Relaxed structures from a DFT study of the reaction Ru(dmbd)(CO)3 → Ru(dmbd)(CO)2* + CO (neutral ligand's displacement; dmbd = 2,3-dimethylbutadiene) on β-Si3N4(0001) with 6.0 NH2 and 6.0 NH per nm²

They can include metastable forms and reference structures, such as a clean host or a free molecule. Learned potentials proposed many of the starting structures, and made any amorphous part.

A slab (C9H55N69O3RuSi45), relaxed in r2SCAN+rVV10 with the first 60 atoms held:
182
Lattice="13.1581 0 0 -6.5791 11.3953 0 0 0 27.5" pbc="T T F"
H 10.907 0.976 6
H 6.859 1.361 6
H 1.971 1.461 6
H 4.328 4.775 6
H 0.28 5.159 6
H 8.55 5.26 6
H -2.251 8.573 6
H 6.859 8.958 6
H 1.971 9.058 6
H 4.546 1.866 6.36
H -0.657 2.727 6.36
H 9.269 3.005 6.359
H -2.033 5.664 6.36
H 5.922 6.525 6.36
H 2.689 6.803 6.359
H 4.546 9.463 6.36
H -0.657 10.323 6.36
H -3.89 10.602 6.359
N 8.772 0 7.197
Si 10.487 0.212 7.197
Si 7.731 1.379 7.197
Si 1.52 2.207 7.197
N -0.203 2.392 7.197
N 4.609 2.426 7.197
N 8.752 2.779 7.197
N 2.193 3.798 7.197
Si 3.908 4.011 7.197
Si 1.152 5.177 7.197
Si 8.099 6.006 7.197
N -1.97 6.225 7.197
N 6.376 6.191 7.197
N 2.173 6.577 7.197
N -4.386 7.597 7.197
Si -2.672 7.809 7.197
Si 7.731 8.975 7.197
Si 1.52 9.804 7.197
N -0.203 9.989 7.197
N 4.609 10.023 7.197
N -4.406 10.375 7.197
N 4.386 0 8.649
N 10.985 1.02 8.649
N 1.97 1.372 8.649
N 6.783 1.406 8.649
Si 5.059 1.591 8.649
Si -1.152 2.42 8.649
Si 9.251 3.586 8.649
N -2.193 3.799 8.649
N 4.406 4.818 8.649
N 0.203 5.205 8.649
N 8.549 5.171 8.649
Si -1.52 5.389 8.649
Si 5.427 6.218 8.649
Si 2.672 7.384 8.649
N 4.386 7.597 8.649
N -2.173 8.617 8.649
N 1.97 8.969 8.649
N 6.782 9.003 8.649
Si 5.059 9.188 8.649
Si -1.152 10.017 8.649
Si -3.908 11.183 8.649
N 8.77 -0.001 10.13
Si 10.49 0.204 10.101
Si 7.738 1.392 10.102
Si 1.506 2.209 10.101
N -0.218 2.389 10.091
N 4.618 2.411 10.094
N 8.759 2.793 10.094
N 2.192 3.8 10.128
Si 3.913 3.996 10.1
Si 1.158 5.191 10.1
Si 8.086 6.007 10.102
N -1.963 6.212 10.092
N 6.361 6.192 10.094
N 2.176 6.597 10.098
N -4.384 7.597 10.13
Si -2.663 7.797 10.102
Si 7.739 8.985 10.102
Si 1.507 9.805 10.104
N -0.218 9.984 10.1
N 4.61 10.008 10.098
N -4.398 10.388 10.095
N 10.978 1.009 11.55
N 1.961 1.379 11.552
N 6.799 1.421 11.558
Si 5.079 1.587 11.556
Si -1.163 2.406 11.552
Si 9.247 3.603 11.555
N -2.192 3.798 11.644
N 4.408 4.799 11.55
N 0.213 5.225 11.55
N 8.527 5.174 11.556
Si -1.507 5.384 11.552
Si 5.412 6.201 11.551
Si 2.663 7.4 11.562
N -2.165 8.596 11.558
N 1.955 8.982 11.572
N 6.794 9.006 11.557
Si 5.074 9.177 11.551
Si -1.16 10 11.565
Si -3.907 11.202 11.553
N 4.383 7.591 11.65
N -2.186 11.392 11.652
N -0.145 2.425 12.922
N 4.561 2.454 12.931
N 8.755 2.735 12.942
N -2.034 6.245 12.929
N 6.419 6.215 12.932
N 4.567 10.059 12.923
N -4.407 10.329 12.934
Si 10.493 0.239 13.03
Si 7.722 1.378 13.027
Si 1.547 2.212 13.017
Si 3.9 4.026 13.018
Si 1.134 5.154 13.016
Si 8.111 6.002 13.022
N 2.167 6.525 12.951
Si -2.693 7.818 13.018
Si 7.731 8.965 13.015
Si 1.537 9.845 13.022
N -0.155 10.019 12.961
N 8.785 0.019 13.191
N 2.195 3.805 13.179
N 8.76 7.593 13.177
H 4.149 1.824 13.619
H 9.508 2.704 13.627
H -0.481 3.11 13.6
H -2.453 5.61 13.608
H 2.936 6.438 13.618
H 6.031 6.825 13.646
H -3.652 10.28 13.619
H -0.494 10.716 13.626
H 4.768 9.558 13.779
N 10.997 1.109 14.408
N 6.701 1.3 14.411
N 2.113 1.392 14.424
N 4.346 4.933 14.409
N 0.098 5.058 14.39
N 8.666 5.183 14.434
H 1.533 8.003 14.394
N -2.259 8.726 14.407
H 11.962 1.384 14.498
H 6.023 2.038 14.534
H -0.592 5.785 14.509
H 2.94 8.746 14.512
N 1.939 8.934 14.508
H -1.29 8.968 14.539
N 6.753 8.967 14.457
H 1.832 0.438 14.586
H 8.355 4.237 14.6
H 5.323 5.094 14.598
H 6.425 9.871 14.773
H 7.204 8.503 15.236
H 10.527 0.997 15.288
H 7.159 1.068 15.279
H 2.113 1.935 15.276
H 0.555 4.845 15.265
H 3.829 4.752 15.256
H 8.67 5.728 15.284
H -2.704 8.482 15.279
H 4.265 9.071 15.946
H 0.785 6.99 16.032
H 5.698 6.91 16.247
H 2.102 4.587 16.519
Ru 1.664 9.457 16.677
C -0.232 9.878 16.671
C 2.236 11.288 16.655
O 9.139 0.974 16.889
C 1.306 7.336 16.935
C 3.709 8.779 16.853
O -1.319 10.166 16.892
C 3.756 7.292 17.047
C 2.605 6.607 17.115
C 5.134 6.711 17.166
H 5.149 5.635 17.34
C 2.493 5.133 17.389
H 3.438 4.667 17.67
H 4.253 9.273 17.668
H 0.622 7.104 17.762
H 5.685 7.194 17.98
H 1.781 4.953 18.199
C 1.684 9.445 18.53
O 1.727 9.382 19.673

A slab (C9H55N69O3RuSi45), relaxed in r2SCAN+rVV10 with the first 60 atoms held:
182
Lattice="13.1581 0 0 -6.5791 11.3953 0 0 0 27.5" pbc="T T F"
H 10.907 0.976 6
H 6.859 1.361 6
H 1.971 1.461 6
H 4.328 4.775 6
H 0.28 5.159 6
H 8.55 5.26 6
H -2.251 8.573 6
H 6.859 8.958 6
H 1.971 9.058 6
H 4.546 1.866 6.36
H -0.657 2.727 6.36
H 9.269 3.005 6.359
H -2.033 5.664 6.36
H 5.922 6.525 6.36
H 2.689 6.803 6.359
H 4.546 9.463 6.36
H -0.657 10.323 6.36
H -3.89 10.602 6.359
N 8.772 0 7.197
Si 10.487 0.212 7.197
Si 7.731 1.379 7.197
Si 1.52 2.207 7.197
N -0.203 2.392 7.197
N 4.609 2.426 7.197
N 8.752 2.779 7.197
N 2.193 3.798 7.197
Si 3.908 4.011 7.197
Si 1.152 5.177 7.197
Si 8.099 6.006 7.197
N -1.97 6.225 7.197
N 6.376 6.191 7.197
N 2.173 6.577 7.197
N -4.386 7.597 7.197
Si -2.672 7.809 7.197
Si 7.731 8.975 7.197
Si 1.52 9.804 7.197
N -0.203 9.989 7.197
N 4.609 10.023 7.197
N -4.406 10.375 7.197
N 4.386 0 8.649
N 10.985 1.02 8.649
N 1.97 1.372 8.649
N 6.783 1.406 8.649
Si 5.059 1.591 8.649
Si -1.152 2.42 8.649
Si 9.251 3.586 8.649
N -2.193 3.799 8.649
N 4.406 4.818 8.649
N 0.203 5.205 8.649
N 8.549 5.171 8.649
Si -1.52 5.389 8.649
Si 5.427 6.218 8.649
Si 2.672 7.384 8.649
N 4.386 7.597 8.649
N -2.173 8.617 8.649
N 1.97 8.969 8.649
N 6.782 9.003 8.649
Si 5.059 9.188 8.649
Si -1.152 10.017 8.649
Si -3.908 11.183 8.649
N 8.772 0 10.13
Si 10.493 0.2 10.102
Si 7.738 1.39 10.102
Si 1.506 2.207 10.101
N -0.219 2.392 10.094
N 4.618 2.413 10.095
N 8.759 2.792 10.094
N 2.193 3.798 10.13
Si 3.914 3.999 10.102
Si 1.159 5.188 10.101
Si 8.085 6.006 10.102
N -1.962 6.212 10.094
N 6.36 6.191 10.095
N 2.181 6.591 10.095
N -4.386 7.597 10.132
Si -2.665 7.797 10.101
Si 7.738 8.987 10.102
Si 1.506 9.805 10.102
N -0.219 9.989 10.095
N 4.618 10.01 10.095
N -4.398 10.389 10.095
N 10.99 1.002 11.556
N 1.951 1.376 11.555
N 6.795 1.419 11.557
Si 5.075 1.587 11.557
Si -1.164 2.408 11.555
Si 9.247 3.602 11.555
N -2.193 3.798 11.645
N 4.412 4.801 11.556
N 0.216 5.217 11.554
N 8.53 5.174 11.557
Si -1.504 5.384 11.554
Si 5.415 6.207 11.556
Si 2.666 7.4 11.557
N 4.385 7.597 11.65
N -2.167 8.6 11.557
N 1.952 8.974 11.556
N 6.796 9.016 11.557
Si 5.075 9.184 11.557
Si -1.162 10.006 11.558
Si -3.912 11.199 11.557
N 4.387 0 11.651
N -0.159 2.421 12.936
N 4.563 2.451 12.94
N 8.758 2.725 12.938
N -2.019 6.248 12.935
N 6.421 6.218 12.939
N 2.171 6.523 12.938
N -0.156 10.017 12.942
N 4.566 10.05 12.939
N -4.401 10.32 12.939
Si 10.48 0.228 13.022
Si 7.727 1.363 13.017
Si 1.534 2.21 13.018
Si 3.896 4.024 13.018
Si 1.143 5.16 13.018
Si 8.115 6.006 13.019
Si -2.683 7.82 13.015
Si 7.724 8.96 13.019
Si 1.541 9.807 13.02
N 8.775 0.001 13.181
N 2.193 3.798 13.181
N 8.771 7.595 13.185
H 4.133 1.817 13.614
H 9.519 2.674 13.616
H -0.5 3.094 13.621
H -2.427 5.615 13.622
H 2.924 6.484 13.623
H 6.081 6.896 13.621
H 4.149 9.417 13.621
H -3.646 10.277 13.623
H -0.491 10.698 13.623
N 10.914 1.129 14.429
N 6.729 1.3 14.431
N 2.099 1.383 14.419
N 4.337 4.926 14.427
N 0.141 5.087 14.425
N 8.675 5.174 14.428
N -2.231 8.718 14.426
N 6.724 8.892 14.43
N 2.106 8.975 14.424
H 6.048 2.041 14.535
H -1.244 8.911 14.524
H 1.823 0.424 14.57
H 11.892 1.335 14.572
H 8.37 4.219 14.555
H 5.318 5.128 14.56
H -0.508 5.848 14.562
H 1.785 8.031 14.58
H 6.06 9.642 14.56
H 10.466 0.823 15.281
H 7.259 1.168 15.281
H 2.111 1.916 15.275
H 3.906 4.598 15.281
H 0.651 4.898 15.276
H 8.599 5.706 15.283
H -2.618 8.342 15.282
H 7.23 8.694 15.282
H 2.093 9.523 15.272
O 4.204 0.066 16.361
O -0.032 7.439 16.722
C -1.538 10.939 16.937
O 8.882 0.131 17.075
C -0.112 8.487 17.18
C 1.343 11.002 17.424
Ru -0.224 10.157 18.102
H 3.262 0.013 19.4
H 5.362 1.137 19.428
H -3.452 9.652 19.522
C 5.905 0.232 19.678
H -2.403 7.844 19.717
H -0.809 7.094 19.848
H 1.208 8.367 19.87
C 0.674 9.31 19.923
C -2.968 10.531 19.943
C -1.471 10.452 19.906
C -0.758 9.224 20.036
C -1.439 7.901 20.22
H 6.802 0.404 20.261
H 1.215 10.093 20.441
H -3.304 10.634 20.98
H -1.607 7.72 21.286

A slab (C9H55N69O3RuSi45), relaxed in r2SCAN+rVV10 with the first 60 atoms held:
182
Lattice="13.1581 0 0 -6.5791 11.3953 0 0 0 27.5" pbc="T T F"
H 10.907 0.976 6
H 6.859 1.361 6
H 1.971 1.461 6
H 4.328 4.775 6
H 0.28 5.159 6
H 8.55 5.26 6
H -2.251 8.573 6
H 6.859 8.958 6
H 1.971 9.058 6
H 4.546 1.866 6.36
H -0.657 2.727 6.36
H 9.269 3.005 6.359
H -2.033 5.664 6.36
H 5.922 6.525 6.36
H 2.689 6.803 6.359
H 4.546 9.463 6.36
H -0.657 10.323 6.36
H -3.89 10.602 6.359
N 8.772 0 7.197
Si 10.487 0.212 7.197
Si 7.731 1.379 7.197
Si 1.52 2.207 7.197
N -0.203 2.392 7.197
N 4.609 2.426 7.197
N 8.752 2.779 7.197
N 2.193 3.798 7.197
Si 3.908 4.011 7.197
Si 1.152 5.177 7.197
Si 8.099 6.006 7.197
N -1.97 6.225 7.197
N 6.376 6.191 7.197
N 2.173 6.577 7.197
N -4.386 7.597 7.197
Si -2.672 7.809 7.197
Si 7.731 8.975 7.197
Si 1.52 9.804 7.197
N -0.203 9.989 7.197
N 4.609 10.023 7.197
N -4.406 10.375 7.197
N 4.386 0 8.649
N 10.985 1.02 8.649
N 1.97 1.372 8.649
N 6.783 1.406 8.649
Si 5.059 1.591 8.649
Si -1.152 2.42 8.649
Si 9.251 3.586 8.649
N -2.193 3.799 8.649
N 4.406 4.818 8.649
N 0.203 5.205 8.649
N 8.549 5.171 8.649
Si -1.52 5.389 8.649
Si 5.427 6.218 8.649
Si 2.672 7.384 8.649
N 4.386 7.597 8.649
N -2.173 8.617 8.649
N 1.97 8.969 8.649
N 6.782 9.003 8.649
Si 5.059 9.188 8.649
Si -1.152 10.017 8.649
Si -3.908 11.183 8.649
N 8.772 0 10.132
Si 10.493 0.2 10.102
Si 7.738 1.39 10.102
Si 1.506 2.208 10.102
N -0.219 2.392 10.095
N 4.618 2.413 10.095
N 8.76 2.792 10.095
N 2.193 3.798 10.131
Si 3.914 3.999 10.102
Si 1.159 5.189 10.102
Si 8.085 6.006 10.101
N -1.961 6.211 10.095
N 6.36 6.19 10.095
N 2.181 6.591 10.095
N -4.386 7.597 10.131
Si -2.665 7.797 10.1
Si 7.738 8.987 10.101
Si 1.506 9.805 10.102
N -0.219 9.989 10.094
N 4.617 10.01 10.095
N -4.399 10.389 10.095
N 4.385 0 11.65
N 10.99 1.003 11.556
N 1.952 1.377 11.557
N 6.795 1.419 11.556
Si 5.074 1.588 11.557
Si -1.162 2.409 11.557
Si 9.247 3.602 11.556
N -2.192 3.799 11.65
N 4.411 4.801 11.557
N 0.216 5.218 11.557
N 8.533 5.175 11.554
Si -1.503 5.386 11.557
Si 5.416 6.206 11.557
Si 2.667 7.399 11.557
N 4.386 7.596 11.65
N -2.169 8.601 11.553
N 1.953 8.973 11.556
N 6.795 9.015 11.554
Si 5.075 9.183 11.556
Si -1.164 10.006 11.555
Si -3.913 11.199 11.557
N -0.157 2.418 12.939
N 4.564 2.453 12.939
N 8.754 2.724 12.937
N 6.423 6.216 12.938
N -2.016 6.253 12.939
N 2.173 6.524 12.939
N -0.156 10.018 12.936
N 4.562 10.05 12.937
N -4.409 10.322 12.939
Si 10.477 0.227 13.018
Si 7.724 1.363 13.018
Si 1.538 2.208 13.021
Si 3.898 4.026 13.021
Si 1.144 5.161 13.021
Si 8.117 6.006 13.017
Si -2.682 7.826 13.015
Si 7.721 8.959 13.018
Si 1.538 9.806 13.018
N 8.772 0 13.185
N 2.193 3.799 13.184
N -4.386 7.597 13.188
H 4.145 1.82 13.62
H 9.509 2.683 13.621
H -0.496 3.098 13.62
H -2.43 5.622 13.624
H 2.932 6.477 13.619
H 6.082 6.891 13.623
H 4.15 9.416 13.621
H -3.654 10.28 13.624
H -0.499 10.692 13.62
N 10.919 1.127 14.428
N 6.724 1.296 14.429
N 2.103 1.379 14.427
N 4.334 4.931 14.426
N 0.143 5.087 14.427
N 8.683 5.17 14.421
N -2.238 8.739 14.415
N 6.713 8.883 14.42
N 2.095 8.973 14.428
H 1.804 0.427 14.576
H 11.9 1.33 14.558
H 6.057 2.044 14.558
H 8.356 4.224 14.557
H 5.308 5.148 14.574
H -0.533 5.822 14.574
H 1.783 8.021 14.558
H -1.255 8.925 14.552
H 6.058 9.637 14.566
H 10.493 0.793 15.282
H 7.227 1.096 15.282
H 2.069 1.917 15.281
H 3.888 4.632 15.282
H 0.627 4.854 15.282
H 8.613 5.711 15.271
H -2.675 8.414 15.264
H 7.206 8.647 15.269
H 2.022 9.508 15.282
O -2.045 6.175 16.825
O -4.224 10.317 16.833
O 6.299 6.286 16.897
C -2.949 6.723 17.266
C 7.239 6.787 17.314
C -4.273 9.259 17.269
Ru 8.758 7.577 18.181
H 9.363 5.168 19.663
H 7.156 9.476 19.667
C 8.843 6.107 19.815
C 7.615 8.505 19.817
H -1.657 6.161 20.001
H -3.944 10.63 20.004
H -1.435 7.91 20.108
H -2.396 9.786 20.111
H 7.852 5.999 20.237
C -3.498 7.238 20.168
H 6.947 7.762 20.236
C -4.149 8.506 20.171
C -2.036 7.074 20.46
C -3.427 9.788 20.462
H -1.887 6.984 21.54
H -3.412 9.961 21.543

A slab (C9H55N69O3RuSi45), relaxed in r2SCAN+rVV10 with the first 60 atoms held:
182
Lattice="13.1581 0 0 -6.5791 11.3953 0 0 0 27.5" pbc="T T F"
H 10.907 0.976 6
H 6.859 1.361 6
H 1.971 1.461 6
H 4.328 4.775 6
H 0.28 5.159 6
H 8.55 5.26 6
H -2.251 8.573 6
H 6.859 8.958 6
H 1.971 9.058 6
H 4.546 1.866 6.36
H -0.657 2.727 6.36
H 9.268 3.005 6.359
H -2.033 5.664 6.36
H 5.922 6.525 6.36
H 2.69 6.803 6.359
H 4.546 9.463 6.36
H -0.657 10.323 6.36
H -3.89 10.602 6.359
N 8.772 0 7.197
Si 10.487 0.212 7.197
Si 7.731 1.378 7.197
Si 1.52 2.207 7.197
N -0.203 2.392 7.197
N 4.609 2.426 7.197
N 8.752 2.779 7.197
N 2.193 3.798 7.197
Si 3.908 4.011 7.197
Si 1.152 5.177 7.197
Si 8.099 6.006 7.197
N -1.97 6.225 7.197
N 6.376 6.19 7.197
N 2.173 6.577 7.197
N -4.386 7.597 7.197
Si -2.672 7.809 7.197
Si 7.731 8.975 7.197
Si 1.52 9.804 7.197
N -0.203 9.989 7.197
N 4.609 10.023 7.197
N -4.406 10.375 7.197
N 4.386 0 8.649
N 10.985 1.02 8.649
N 1.97 1.372 8.649
N 6.782 1.406 8.649
Si 5.059 1.591 8.649
Si -1.152 2.42 8.649
Si 9.251 3.586 8.649
N -2.193 3.798 8.649
N 4.406 4.818 8.649
N 0.203 5.205 8.649
N 8.549 5.171 8.649
Si -1.52 5.39 8.649
Si 5.427 6.218 8.649
Si 2.672 7.384 8.649
N 4.386 7.597 8.649
N -2.173 8.617 8.649
N 1.97 8.969 8.649
N 6.782 9.003 8.649
Si 5.059 9.188 8.649
Si -1.152 10.017 8.649
Si -3.908 11.183 8.649
N 8.772 0 10.13
Si 10.493 0.201 10.102
Si 7.738 1.39 10.101
Si 1.506 2.208 10.102
N -0.218 2.392 10.094
N 4.616 2.412 10.096
N 8.759 2.792 10.094
N 2.192 3.799 10.131
Si 3.913 3.999 10.103
Si 1.158 5.189 10.103
Si 8.084 6.006 10.102
N -1.962 6.212 10.095
N 6.359 6.19 10.095
N 2.18 6.591 10.095
N -4.386 7.597 10.13
Si -2.665 7.797 10.101
Si 7.738 8.987 10.102
Si 1.506 9.805 10.102
N -0.219 9.989 10.096
N 4.616 10.01 10.094
N -4.398 10.389 10.095
N 10.991 1.004 11.555
N 1.955 1.376 11.557
N 6.794 1.419 11.557
Si 5.074 1.587 11.558
Si -1.162 2.408 11.556
Si 9.248 3.602 11.555
N -2.192 3.799 11.647
N 4.409 4.8 11.557
N 0.215 5.22 11.558
N 8.529 5.173 11.556
Si -1.504 5.386 11.557
Si 5.413 6.207 11.556
Si 2.666 7.401 11.557
N 4.385 7.598 11.649
N -2.169 8.6 11.555
N 1.952 8.974 11.555
N 6.793 9.014 11.554
Si 5.074 9.185 11.555
Si -1.161 10.004 11.56
Si -3.912 11.197 11.558
N -2.192 11.394 11.655
N -0.156 2.419 12.937
N 4.562 2.452 12.941
N 8.758 2.727 12.938
N 6.416 6.213 12.94
N -2.022 6.25 12.938
N 2.173 6.525 12.939
N -0.152 10.016 12.946
N 4.57 10.054 12.937
N -4.409 10.32 12.938
Si 10.482 0.231 13.022
Si 7.729 1.365 13.015
Si 1.538 2.209 13.019
Si 3.897 4.026 13.022
Si 1.144 5.162 13.021
Si 8.11 6.002 13.019
Si -2.695 7.82 13.011
Si 7.717 8.958 13.019
Si 1.548 9.809 13.02
N 8.777 0.004 13.177
N 2.192 3.799 13.185
N 8.762 7.592 13.177
H 4.142 1.82 13.623
H 9.519 2.677 13.615
H -0.5 3.09 13.623
H -2.443 5.616 13.617
H 2.931 6.479 13.62
H 6.077 6.891 13.621
H 4.155 9.421 13.619
H -3.654 10.27 13.622
H -0.481 10.711 13.616
N 10.912 1.132 14.428
N 6.735 1.306 14.434
N 2.097 1.374 14.43
N 4.333 4.928 14.43
N 0.142 5.095 14.429
N 8.675 5.175 14.428
N -2.26 8.735 14.411
N 6.72 8.887 14.428
N 2.13 8.984 14.419
H 6.067 2.06 14.532
H -1.278 8.953 14.495
H 1.772 0.425 14.554
H 11.888 1.336 14.586
H 8.373 4.221 14.561
H 5.311 5.137 14.572
H -0.527 5.841 14.557
H 1.836 8.034 14.589
H 6.056 9.633 14.574
H 10.436 0.865 15.277
H 7.286 1.204 15.278
H 2.005 1.909 15.283
H 3.889 4.623 15.284
H 0.638 4.889 15.285
H 8.604 5.709 15.283
H -2.62 8.36 15.279
H 7.211 8.653 15.28
H 2.172 9.528 15.268
H 0.037 9.161 16.035
H -1.14 11.24 16.139
H -2.714 10.757 16.731
O 8.763 0.483 17.021
C -0.254 8.883 17.04
C -1.693 10.997 17.047
H -0.375 7.815 17.182
H 4.84 0.489 17.678
C -1.097 9.812 17.744
C 1.707 11.066 17.683
O 3.058 7.542 18.539
C 2.277 8.374 18.627
Ru 0.895 9.697 18.724
H -0.65 7.458 19.118
C -1.278 9.557 19.136
H 4.573 0.114 19.742
C -0.614 8.394 19.661
H -3.13 10.173 19.991
C -2.074 10.461 20.028
C 1.356 10.535 20.383
H -0.627 8.279 20.739
H -1.746 10.362 21.063
O 1.599 11.015 21.395

A slab (C8H55N69O2RuSi45), relaxed in r2SCAN+rVV10 with the first 60 atoms held:
180
Lattice="13.1581 0 0 -6.5791 11.3953 0 0 0 27.5" pbc="T T F"
H 10.907 0.976 6
H 6.859 1.361 6
H 1.971 1.461 6
H 4.328 4.775 6
H 0.28 5.159 6
H 8.55 5.26 6
H -2.251 8.573 6
H 6.859 8.958 6
H 1.971 9.058 6
H 4.546 1.866 6.36
H -0.657 2.727 6.36
H 9.269 3.005 6.359
H -2.033 5.664 6.36
H 5.922 6.525 6.36
H 2.689 6.803 6.359
H 4.546 9.463 6.36
H -0.657 10.323 6.36
H -3.89 10.602 6.359
N 8.772 0 7.197
Si 10.487 0.212 7.197
Si 7.731 1.379 7.197
Si 1.52 2.207 7.197
N -0.203 2.392 7.197
N 4.609 2.426 7.197
N 8.752 2.779 7.197
N 2.193 3.798 7.197
Si 3.908 4.011 7.197
Si 1.152 5.177 7.197
Si 8.099 6.006 7.197
N -1.97 6.225 7.197
N 6.376 6.191 7.197
N 2.173 6.577 7.197
N -4.386 7.597 7.197
Si -2.672 7.809 7.197
Si 7.731 8.975 7.197
Si 1.52 9.804 7.197
N -0.203 9.989 7.197
N 4.609 10.023 7.197
N -4.406 10.375 7.197
N 4.386 0 8.649
N 10.985 1.02 8.649
N 1.97 1.372 8.649
N 6.783 1.406 8.649
Si 5.059 1.591 8.649
Si -1.152 2.42 8.649
Si 9.251 3.586 8.649
N -2.193 3.799 8.649
N 4.406 4.818 8.649
N 0.203 5.205 8.649
N 8.549 5.171 8.649
Si -1.52 5.389 8.649
Si 5.427 6.218 8.649
Si 2.672 7.384 8.649
N 4.386 7.597 8.649
N -2.173 8.617 8.649
N 1.97 8.969 8.649
N 6.782 9.003 8.649
Si 5.059 9.188 8.649
Si -1.152 10.017 8.649
Si -3.908 11.183 8.649
N 8.77 0 10.124
Si 10.49 0.205 10.102
Si 7.739 1.392 10.1
Si 1.505 2.208 10.101
N -0.219 2.391 10.093
N 4.616 2.411 10.093
N 8.76 2.794 10.094
N 2.192 3.799 10.129
Si 3.912 3.996 10.099
Si 1.158 5.19 10.102
Si 8.087 6.007 10.102
N -1.962 6.211 10.094
N 6.361 6.191 10.095
N 2.178 6.595 10.097
N -4.384 7.597 10.128
Si -2.663 7.797 10.102
Si 7.74 8.985 10.101
Si 1.507 9.806 10.102
N -0.218 9.982 10.099
N 4.612 10.009 10.1
N -4.399 10.388 10.094
N 10.974 1.012 11.55
N 1.956 1.375 11.553
N 6.798 1.421 11.55
Si 5.08 1.58 11.551
Si -1.167 2.407 11.553
Si 9.245 3.603 11.557
N -2.194 3.8 11.648
N 4.407 4.8 11.552
N 0.215 5.223 11.555
N 8.527 5.176 11.557
Si -1.506 5.386 11.556
Si 5.415 6.202 11.553
Si 2.666 7.403 11.558
N -2.168 8.594 11.559
N 1.961 8.983 11.566
N 6.796 9.004 11.559
Si 5.076 9.181 11.554
Si -1.158 9.995 11.565
Si -3.906 11.2 11.552
N -2.186 11.388 11.648
N 4.386 7.592 11.653
N -0.152 2.421 12.927
N 4.553 2.446 12.923
N 8.742 2.738 12.942
N -2.017 6.25 12.937
N 6.418 6.21 12.939
N 2.175 6.523 12.946
N 4.577 10.067 12.927
N -4.403 10.328 12.936
Si 10.487 0.243 13.032
Si 7.714 1.375 13.025
Si 1.54 2.207 13.017
Si 3.894 4.013 13.007
Si 1.137 5.157 13.02
Si 8.115 6 13.025
Si -2.685 7.819 13.025
Si 7.737 8.963 13.012
Si 1.54 9.844 13.018
N -0.152 10.003 12.957
N 8.781 0.021 13.171
N 2.191 3.8 13.176
N 8.764 7.59 13.178
H 4.154 1.813 13.615
H 9.487 2.713 13.635
H -0.496 3.095 13.611
H -2.411 5.614 13.629
H 2.953 6.425 13.599
H -3.639 10.269 13.611
H -0.5 10.679 13.639
H 6.035 6.826 13.651
H 4.816 9.584 13.783
N 10.969 1.096 14.429
N 6.687 1.288 14.395
N 2.107 1.388 14.424
N 4.344 4.897 14.424
N 0.138 5.08 14.424
N 8.668 5.183 14.437
H 1.611 8.015 14.406
N -2.263 8.729 14.415
H 2.986 8.842 14.507
N 1.975 8.964 14.5
N 6.762 8.973 14.463
H 1.845 0.426 14.572
H 11.926 1.378 14.558
H 6.021 2.027 14.554
H 8.359 4.24 14.62
H 5.332 5.045 14.578
H -0.51 5.834 14.599
H -1.295 8.954 14.589
H 6.479 9.893 14.782
H 7.225 8.5 15.229
H 7.095 0.947 15.251
H 10.441 1.024 15.283
H 2.084 1.92 15.282
H 3.897 4.561 15.267
H 0.611 4.799 15.271
H 8.721 5.735 15.28
H -2.747 8.523 15.276
H 3.843 6.952 15.676
H 1.556 6.664 16.297
H 4.811 8.286 16.315
C 4.127 7.48 16.587
Ru 1.538 9.543 16.656
C -0.312 9.867 16.71
C 2.067 11.327 16.665
O 9 1.021 16.866
O -1.404 10.102 17.014
C 1.619 7.385 17.108
H 4.693 6.763 17.193
C 2.924 7.955 17.341
H 4.958 9.813 17.724
H 0.971 7.158 17.948
C 2.988 9.052 18.236
C 4.259 9.78 18.559
C 1.721 9.478 18.788
H 4.044 10.803 18.867
H 1.043 8.741 19.207
H 1.735 10.409 19.347
H 4.764 9.286 19.396
